Relaxed surfaces of Ga2ZnSiN4 (I-4)

Miller indices refer to the conventional cell with roughly a = 4.4 Å, c = 8.8 Å. A slab's termination, or an adsorbate's site, needn't be the most stable one. Unless it was free, the lattice is the bulk crystal's, which may come from another functional.

A (102) slab (14 Ga, 28 N, 7 Si and 7 Zn atoms), relaxed in r2SCAN with the first 24 atoms held:
56
Lattice="4.4093 0 0 0 12.5041 0 0 0 23.5757" pbc="T T F"
N 1.152 4.74 10.096
Zn 0 0.033 10.251
Ga 0 3.159 10.251
Ga 0 6.285 10.251
N 0.98 7.951 10.283
Si 0 9.411 10.251
N 1.052 10.819 10.27
N 1.225 1.628 10.354
N 3.357 9.437 11.659
N 3.184 0.144 11.846
Si 2.205 1.604 11.814
N 3.257 3.013 11.833
Zn 2.205 4.73 11.814
Ga 2.205 7.856 11.814
Ga 2.205 10.982 11.814
N 3.429 6.326 11.917
N 1.152 1.63 13.222
Ga 0 0.049 13.377
Ga 0 3.175 13.377
N 0.98 4.842 13.409
Si 0 6.301 13.377
N 1.052 7.71 13.396
Zn 0 9.427 13.377
N 1.225 11.023 13.48
N 1.029 7.848 6.88
N 0.964 1.439 7.167
Zn 0.184 3.185 7.248
N 1.273 4.742 7.202
N 0.98 11.064 7.159
Ga 0.218 6.259 7.296
Ga 0.177 9.381 7.272
Si 0.203 0.013 7.448
N 3.287 0.027 8.525
Ga 2.201 1.635 8.628
Si 2.201 4.715 8.64
Zn 2.179 7.825 8.58
N 3.195 3.258 8.7
N 3.244 6.134 8.682
Ga 2.217 10.931 8.685
N 3.406 9.432 8.791
N 3.36 6.324 14.805
Zn 2.198 1.605 15.015
N 3.378 3.2 15.049
Ga 2.22 4.783 14.975
Ga 2.183 7.851 15.024
N 3.169 9.543 14.997
Si 2.207 10.994 14.963
N 3.241 12.414 14.965
Si 0.223 3.178 16.232
Ga 0.168 0.06 16.312
Ga 0.2 9.422 16.284
Zn 0.217 6.273 16.427
N 1.186 11.032 16.364
N 1.077 4.558 16.522
N 0.878 1.703 16.609
N 1.13 7.904 16.62

A (110) slab (16 Ga, 32 N, 8 Si and 8 Zn atoms), relaxed in r2SCAN:
64
Lattice="6.2357 0 0 0 8.8649 0 0 0 26.4114" pbc="T T F"
N 4.781 2.988 6.871
N 1.249 7.469 6.901
Ga 0.401 0.065 7.219
Zn 5.744 4.45 7.157
Si 4.674 2.261 8.364
N 2.958 5.725 8.397
Si 1.524 6.669 8.396
N 3.271 1.218 8.542
N 6.208 1.262 8.52
N 0.053 5.636 8.561
Ga 1.675 2.119 8.798
Ga 4.569 6.5 8.765
N 4.726 3.23 9.918
N 1.579 7.676 9.913
Ga 3.104 0.002 10.026
Zn 3.133 4.475 9.958
Ga 6.21 4.423 10.104
Zn 0.011 8.863 10.149
N 1.526 3.292 10.28
N 4.63 7.706 10.262
N 2.98 1.207 11.583
Ga 4.654 2.239 11.593
N 6.114 5.655 11.594
Ga 1.567 6.667 11.587
N 0.114 1.239 11.714
Si 1.563 2.234 11.707
N 3.246 5.651 11.675
Si 4.677 6.666 11.695
N 1.613 3.245 13.129
N 4.732 7.677 13.121
Zn 3.118 0.016 13.197
Ga 6.234 0.023 13.226
Zn -0.001 4.448 13.214
Ga 3.119 4.456 13.186
N 4.621 3.244 13.291
N 1.505 7.677 13.283
N 6.107 1.219 14.737
Si 4.676 2.233 14.716
N 3.004 5.671 14.698
Si 1.554 6.667 14.704
N 3.24 1.223 14.818
Ga 1.551 2.235 14.824
N 0.138 5.64 14.828
Ga 4.7 6.671 14.819
N 4.723 3.274 16.149
N 1.592 7.724 16.132
Zn 3.106 4.431 16.262
Ga 3.143 8.855 16.307
Ga 0.014 4.435 16.385
Zn 6.221 0.042 16.453
N 1.539 3.243 16.498
N 4.628 7.662 16.494
Ga 4.784 2.068 17.646
Ga 1.443 6.552 17.613
N 3.065 1.204 17.85
N 6.083 5.65 17.869
N 3.146 5.695 17.891
N 0.16 1.293 18.015
Si 1.594 2.236 18.015
Si 4.68 6.693 18.048
Ga 2.717 4.498 19.193
Zn 3.609 0.018 19.254
N 1.869 3.037 19.51
N 4.572 7.42 19.541

A (112) slab (8 Ga, 16 N, 4 Si and 4 Zn atoms), relaxed in r2SCAN with the first 12 atoms held:
32
Lattice="5.4192 0 0 0 6.2357 0 0 0 23.9722" pbc="T T F"
Zn 3.625 0 11.278
Si 0.916 1.559 11.278
Ga 3.625 3.118 11.278
Ga 0.916 4.677 11.278
N 1.773 2.996 11.818
N 1.714 0.122 11.902
N 4.68 1.61 11.871
N 4.54 4.626 12.07
Ga 1.832 0 13.828
Ga 4.541 1.559 13.828
Zn 1.832 3.118 13.828
Si 4.541 4.677 13.828
N 1.856 3.242 7.469
Ga 2.552 1.748 8.519
Zn 0.1 3.16 8.564
Si 2.532 4.406 8.59
N 3.413 6.09 8.724
Ga 5.269 6.214 8.96
N 3.645 3.246 9.372
N 0.99 4.798 9.397
N 0.833 1.485 9.537
N 2.889 4.722 14.38
N 5.41 6.091 14.416
N 5.343 3.258 14.46
N 2.745 1.515 14.585
Ga 3.013 4.706 16.332
Si 2.638 1.556 16.398
Ga 5.241 2.877 16.361
Zn 5.228 0.216 16.459
N 1.011 1.631 16.901
N 3.474 3.011 16.926
N 3.382 0.116 17.02

A (103) slab (20 Ga, 40 N, 10 Si and 10 Zn atoms), relaxed in r2SCAN with the first 30 atoms held:
80
Lattice="8.2614 0 0 2.3533 8.4988 0 0 0 26.2135" pbc="T T F"
N 7.24 1.554 11.011
N 8.417 5.803 11.011
Si 0.625 2.114 11.266
Si 1.802 6.364 11.266
N 1.672 0.733 11.561
N 2.849 4.982 11.561
Zn 3.58 1.296 11.879
Zn 4.756 5.546 11.879
N 5.918 3.953 12.294
N 7.094 8.203 12.294
Ga 6.534 0.478 12.493
Ga 7.71 4.728 12.493
N 8.926 3.195 12.652
N 10.103 7.445 12.652
Ga 2.403 3.91 13.107
Ga 3.58 8.159 13.107
N 3.71 2.531 13.465
N 4.887 6.781 13.465
Si 5.357 3.092 13.72
Si 6.534 7.341 13.72
N 6.404 1.71 14.016
N 7.58 5.96 14.016
Zn 8.311 2.274 14.334
Zn 9.488 6.523 14.334
N 1.211 0.681 14.749
N 2.388 4.931 14.749
Ga 3.004 1.456 14.948
Ga 4.18 5.705 14.948
N 5.396 4.173 15.107
N 6.573 8.422 15.107
Zn 5.108 7.847 7.225
N 4.606 1.856 7.318
N 5.88 6.185 7.323
N 7.736 1.394 7.644
Ga 6.26 2.527 7.649
N 8.938 5.591 7.673
Ga 7.606 6.819 7.77
Ga 1.058 1.873 8.344
Ga 2.29 5.995 8.362
N 2.445 0.602 8.587
N 3.676 4.817 8.579
Si 5.288 5.353 8.738
Si 4.161 1.178 8.761
N 6.371 3.996 9.039
N 7.543 8.251 9.115
Zn 7.114 0.338 9.275
Zn 8.274 4.558 9.299
N 1.207 3.012 9.865
N 2.357 7.256 9.851
Ga 3.025 3.73 10.002
Ga 4.151 7.948 10.07
N 4.198 2.199 10.231
N 5.38 6.447 10.203
Ga 5.945 2.936 10.612
Ga 7.111 7.171 10.646
Ga 5.97 0.623 15.518
Ga 7.136 4.894 15.528
N 8.442 3.514 15.902
N 9.607 7.748 15.975
Si 2.981 8.303 16.143
Si 1.802 4.103 16.18
N 2.881 2.726 16.472
N 4.049 6.967 16.502
Zn 4.786 3.261 16.849
Zn 5.939 7.482 16.841
N 5.955 1.661 17.199
N 7.102 5.917 17.238
Ga 7.776 2.539 17.455
Ga 8.904 6.565 17.504
N 0.723 0.927 17.584
N 1.854 5.125 17.57
Ga 2.493 1.518 17.831
Ga 3.593 5.66 17.827
Si 5.327 0.567 18.355
Si 6.543 4.733 18.408
N 3.693 0.326 18.472
N 4.881 4.572 18.457
Zn 7.964 0.154 18.933
N 7.515 3.547 18.966
N 8.671 7.861 18.999
